Relaxed structures: Pm-3m NbRh3(111) on P63/mmc Ru(0001)

1 cell of NbRh3(111) on 4 of Ru(0001), with [01-1] along [11-20]; the film is strained by −1.1% and −1.1% in the plane and +0.8% along its normal. The learned potential PET-MAD placed the film on the substrate, for up to three pairs of terminations. DFT then relaxed up to 6 Å on each side of the interface, with the rest of the substrate held and the rest of the film rigid, and the same atoms of each slab alone.

The interface (6 Nb, 18 Rh and 24 Ru atoms), relaxed in r2SCAN+rVV10:
48
Lattice="5.3983 0 0 -2.6992 4.6751 0 0 0 38.4" pbc="T T F"
Ru 0.001 1.557 7.25
Ru 2.7 1.557 7.25
Ru -1.349 3.895 7.25
Ru 1.35 3.895 7.25
Ru 1.35 0.779 9.302
Ru 4.049 0.779 9.302
Ru 0 3.117 9.302
Ru 2.699 3.117 9.302
Ru -0.001 1.557 11.453
Ru 2.699 1.557 11.453
Ru -1.35 3.895 11.453
Ru 1.349 3.895 11.453
Ru 1.344 0.787 13.586
Ru 4.032 0.787 13.583
Ru -0.009 3.12 13.576
Ru 2.688 3.115 13.586
Ru -0.006 1.574 15.706
Ru 2.7 1.556 15.722
Ru -1.335 3.885 15.699
Ru 1.332 3.89 15.706
Ru 1.334 0.773 17.785
Ru 4.047 0.778 17.787
Ru -0.007 3.119 17.833
Ru 2.695 3.13 17.785
Rh -0.002 1.553 19.992
Nb 2.695 1.558 20.043
Rh -1.358 3.898 19.991
Rh 1.351 3.897 19.992
Rh 1.343 0.776 22.244
Rh 4.048 0.777 22.244
Nb -0.005 3.117 22.229
Rh 2.697 3.12 22.244
Rh 1.345 2.337 24.478
Rh 4.045 2.336 24.479
Rh -0.003 4.674 24.479
Nb 2.694 4.675 24.503
Rh -0.003 1.557 26.71
Nb 2.696 1.557 26.71
Rh -1.352 3.895 26.71
Rh 1.347 3.895 26.71
Rh 1.349 0.777 28.939
Rh 4.043 0.78 28.939
Rh 2.693 3.112 28.939
Nb -0.007 3.113 29.047
Nb -0.001 0.002 31.069
Rh -1.343 2.349 31.166
Rh 1.327 2.341 31.163
Rh 0.001 4.657 31.166

The strained slab of Pm-3m NbRh3(111) alone (6 Nb and 18 Rh atoms), relaxed in r2SCAN+rVV10:
24
Lattice="5.3983 0 0 -2.6992 4.6751 0 0 0 25.6" pbc="T T F"
Rh -0.006 1.568 7.234
Rh -1.355 3.892 7.241
Rh 1.332 3.886 7.235
Nb 2.691 1.556 7.335
Nb 0 3.11 9.328
Rh 1.352 0.775 9.462
Rh 4.046 0.774 9.459
Rh 2.698 3.107 9.462
Rh -1.347 2.334 11.679
Rh 1.342 2.334 11.674
Rh -0.002 4.664 11.678
Nb 2.695 4.67 11.717
Rh 0 1.551 13.908
Nb 2.699 1.551 13.908
Rh -1.349 3.889 13.908
Rh 1.35 3.889 13.908
Rh 1.352 0.771 16.137
Rh 4.046 0.774 16.137
Rh 2.696 3.106 16.137
Nb -0.005 3.107 16.244
Nb 2.7 4.671 18.267
Rh -1.341 2.343 18.363
Rh 1.33 2.335 18.361
Rh 0.003 4.651 18.364
